Relaxed surfaces of TiO2 (P42/mnm)

Miller indices refer to the conventional cell with roughly a = 4.6 Å, c = 3.0 Å. A slab's termination, or an adsorbate's site, needn't be the most stable one. Unless it was free, the lattice is the bulk crystal's, which may come from another functional.

A (110) slab with OH added as an adsorbate (HO25Ti12, net moment 1 μB), relaxed in HSE06+D4 with the first 22 atoms held:
38
Lattice="5.9073 0 0 0 6.5009 0 0 0 23.7414" pbc="T T F"
O 0 0 6.162
O 2.954 0 6.162
Ti 1.477 0 7.237
Ti 4.43 0 7.237
O 1.477 2.043 7.209
O 4.43 2.043 7.209
O 1.477 4.457 7.209
O 4.43 4.457 7.209
Ti 0 3.25 7.501
Ti 2.954 3.25 7.501
O 0 0 8.692
O 2.954 0 8.692
O 0 3.25 9.336
O 2.954 3.25 9.336
Ti 0 0 10.621
Ti 2.954 0 10.621
O 1.477 1.331 10.621
O 4.43 1.331 10.621
Ti 1.477 3.25 10.621
Ti 4.43 3.25 10.621
O 1.477 5.17 10.621
O 4.43 5.17 10.621
O 0.001 3.221 11.873
O 2.951 3.258 11.886
O 0.002 0.015 12.538
O 2.957 0.021 12.538
Ti 0.008 3.194 13.676
Ti 3.001 3.237 13.81
Ti 1.465 0.04 13.924
O 1.422 4.478 13.884
O 4.489 4.452 13.889
Ti 4.444 6.461 13.949
O 1.479 2.023 13.952
O 4.429 2.025 14.008
O 2.948 6.383 15.033
O 0.001 6.492 15.016
O 2.51 3.864 15.666
H 2.737 4.837 15.716
